Relaxed surfaces of MgPdAu6 (I4/mmm)

Miller indices refer to the conventional cell with roughly a = 4.0 Å, c = 17.2 Å. A slab's termination, or an adsorbate's site, needn't be the most stable one. Unless it was free, the lattice is the bulk crystal's, which may come from another functional.

A (001) slab (6 Au, 1 Mg and 1 Pd atoms), relaxed in RPBE with the first 4 atoms held:
8
Lattice="4.1051 0 0 0 4.1051 0 0 0 20.7248" pbc="T T F"
Au 2.053 0 5.957
Au 0 2.053 5.957
Mg 0 0 7.963
Pd 2.053 2.053 7.963
Au 2.053 0 10.008
Au 0 2.053 10.008
Au 0 0 12.243
Au 2.053 2.053 12.164

A (001) slab with H added as an adsorbate (24 Au, 1 H, 4 Mg and 4 Pd atoms), relaxed in RPBE with the first 16 atoms held:
33
Lattice="8.2101 0 0 0 8.2101 0 0 0 20.7248" pbc="T T F"
Au 2.053 0 5.957
Au 6.158 0 5.957
Au 0 2.053 5.957
Au 4.105 2.053 5.957
Au 2.053 4.105 5.957
Au 6.158 4.105 5.957
Au 0 6.158 5.957
Au 4.105 6.158 5.957
Mg 0 0 7.963
Mg 4.105 0 7.963
Pd 2.053 2.053 7.963
Pd 6.158 2.053 7.963
Mg 0 4.105 7.963
Mg 4.105 4.105 7.963
Pd 2.053 6.158 7.963
Pd 6.158 6.158 7.963
Au 4.1 2.041 10.02
Au 8.191 2.041 9.996
Au 2.028 4.085 10.014
Au 6.146 4.086 9.996
Au 4.1 6.141 9.996
Au 8.19 6.133 10.014
Au 2.036 8.205 9.996
Au 6.146 8.205 10.02
Au 2.007 6.112 12.136
Au 2.035 2.026 12.154
Au 6.094 1.989 12.221
Au 4.062 4.098 12.231
Au 6.131 6.14 12.154
Au 4.056 8.161 12.221
Au 8.203 8.167 12.231
Au 0.015 4.12 12.391
H 7.108 3.003 13.215

A (001) slab with H added as an adsorbate (24 Au, 1 H, 4 Mg and 4 Pd atoms), relaxed in RPBE with the first 16 atoms held:
33
Lattice="8.2101 0 0 0 8.2101 0 0 0 20.7248" pbc="T T F"
Au 0 0 5.97
Au 4.105 0 5.97
Au 0 4.105 5.97
Au 4.105 4.105 5.97
Au 2.053 2.053 6.058
Au 6.158 2.053 6.058
Au 2.053 6.158 6.058
Au 6.158 6.158 6.058
Au 2.053 0 8.209
Au 6.158 0 8.209
Au 0 2.053 8.209
Au 4.105 2.053 8.209
Au 2.053 4.105 8.209
Au 6.158 4.105 8.209
Au 0 6.158 8.209
Au 4.105 6.158 8.209
Mg 4.121 0.001 10.239
Mg 4.116 4.094 10.222
Mg 8.209 4.089 10.239
Pd 2.052 6.158 10.245
Mg 0.005 8.205 10.249
Pd 2.015 2.047 10.268
Pd 6.182 2.028 10.263
Pd 6.163 6.196 10.268
Au 4.107 2.04 12.223
Au 2.059 4.097 12.235
Au 6.171 4.103 12.223
Au 4.113 6.151 12.235
Au 0.033 6.124 12.261
Au 2.086 8.178 12.261
Au 0.078 2.014 12.378
Au 6.196 8.132 12.378
H 7.151 1.059 13.379

A (001) slab with H added as an adsorbate (24 Au, 1 H, 4 Mg and 4 Pd atoms), relaxed in RPBE with the first 16 atoms held:
33
Lattice="8.2101 0 0 0 8.2101 0 0 0 20.7248" pbc="T T F"
Au 2.053 0 5.957
Au 6.158 0 5.957
Au 0 2.053 5.957
Au 4.105 2.053 5.957
Au 2.053 4.105 5.957
Au 6.158 4.105 5.957
Au 0 6.158 5.957
Au 4.105 6.158 5.957
Mg 0 0 7.963
Mg 4.105 0 7.963
Pd 2.053 2.053 7.963
Pd 6.158 2.053 7.963
Mg 0 4.105 7.963
Mg 4.105 4.105 7.963
Pd 2.053 6.158 7.963
Pd 6.158 6.158 7.963
Au 2.053 0.018 10.016
Au 6.158 0.015 9.998
Au 0.018 2.053 10.016
Au 4.087 2.053 10.019
Au 2.053 4.087 10.019
Au 6.158 4.091 9.997
Au 0.015 6.158 9.998
Au 4.091 6.158 9.997
Au 6.158 2.053 12.148
Au 2.053 6.158 12.148
Au 6.161 6.161 12.116
Au 4.136 4.136 12.229
Au 8.182 4.133 12.228
Au 4.133 8.182 12.228
Au 8.185 8.185 12.228
Au 2.058 2.058 12.251
H 2.035 2.035 13.845

A (001) slab with CO added as an adsorbate (24 Au, 1 C, 4 Mg, 1 O and 4 Pd atoms), relaxed in RPBE with the first 16 atoms held:
34
Lattice="8.2101 0 0 0 8.2101 0 0 0 20.7248" pbc="T T F"
Au 2.053 0 5.957
Au 6.158 0 5.957
Au 0 2.053 5.957
Au 4.105 2.053 5.957
Au 2.053 4.105 5.957
Au 6.158 4.105 5.957
Au 0 6.158 5.957
Au 4.105 6.158 5.957
Mg 0 0 7.963
Mg 4.105 0 7.963
Pd 2.053 2.053 7.963
Pd 6.158 2.053 7.963
Mg 0 4.105 7.963
Mg 4.105 4.105 7.963
Pd 2.053 6.158 7.963
Pd 6.158 6.158 7.963
Au 2.016 0.014 10.022
Au 6.16 0.012 9.995
Au 4.128 2.045 10.023
Au 8.198 2.049 9.995
Au 2.045 4.098 9.988
Au 6.164 4.081 10.023
Au 4.112 6.164 9.989
Au 8.195 6.193 10.022
Au 2.055 2.06 12.135
Au 2.051 6.157 12.139
Au 6.148 6.153 12.135
Au 0.018 4.135 12.209
Au 4.061 4.147 12.239
Au 4.073 8.19 12.209
Au 6.074 2.132 12.296
Au 0.085 8.121 12.503
C 7.115 1.098 13.849
O 7.083 1.134 15.016

A (001) slab with CO added as an adsorbate (24 Au, 1 C, 4 Mg, 1 O and 4 Pd atoms), relaxed in RPBE with the first 16 atoms held:
34
Lattice="8.2101 0 0 0 8.2101 0 0 0 20.7248" pbc="T T F"
Au 0 0 5.97
Au 4.105 0 5.97
Au 0 4.105 5.97
Au 4.105 4.105 5.97
Au 2.053 2.053 6.058
Au 6.158 2.053 6.058
Au 2.053 6.158 6.058
Au 6.158 6.158 6.058
Au 2.053 0 8.209
Au 6.158 0 8.209
Au 0 2.053 8.209
Au 4.105 2.053 8.209
Au 2.053 4.105 8.209
Au 6.158 4.105 8.209
Au 0 6.158 8.209
Au 4.105 6.158 8.209
Pd 2.053 2.053 10.245
Mg 4.121 4.105 10.214
Mg 8.194 4.105 10.214
Pd 2.053 6.158 10.245
Mg 4.123 0 10.255
Mg 8.192 0 10.255
Pd 6.158 1.958 10.289
Pd 6.158 6.252 10.289
Au 2.053 0 12.24
Au 0.022 2.08 12.234
Au 4.083 2.08 12.234
Au 6.158 4.105 12.202
Au 0.021 6.132 12.234
Au 4.084 6.132 12.234
Au 2.053 4.106 12.25
Au 6.158 0.001 12.494
C 6.158 8.204 14.54
O 6.158 8.188 15.689

A (001) slab with CO added as an adsorbate (24 Au, 1 C, 4 Mg, 1 O and 4 Pd atoms), relaxed in RPBE with the first 16 atoms held:
34
Lattice="8.2101 0 0 0 8.2101 0 0 0 20.7248" pbc="T T F"
Au 2.053 0 5.957
Au 6.158 0 5.957
Au 0 2.053 5.957
Au 4.105 2.053 5.957
Au 2.053 4.105 5.957
Au 6.158 4.105 5.957
Au 0 6.158 5.957
Au 4.105 6.158 5.957
Mg 0 0 7.963
Mg 4.105 0 7.963
Pd 2.053 2.053 7.963
Pd 6.158 2.053 7.963
Mg 0 4.105 7.963
Mg 4.105 4.105 7.963
Pd 2.053 6.158 7.963
Pd 6.158 6.158 7.963
Au 2.053 0.024 10.04
Au 6.158 0.009 9.977
Au 0.024 2.053 10.039
Au 4.081 2.053 10.04
Au 2.053 4.081 10.039
Au 6.158 4.096 9.977
Au 0.009 6.158 9.977
Au 4.096 6.158 9.977
Au 6.158 2.053 12.131
Au 2.053 6.158 12.131
Au 4.159 4.158 12.202
Au 8.159 4.157 12.2
Au 6.159 6.158 12.155
Au 4.159 8.157 12.202
Au 8.158 8.158 12.201
Au 2.058 2.051 12.285
C 2.046 2.056 14.297
O 2.043 2.055 15.445
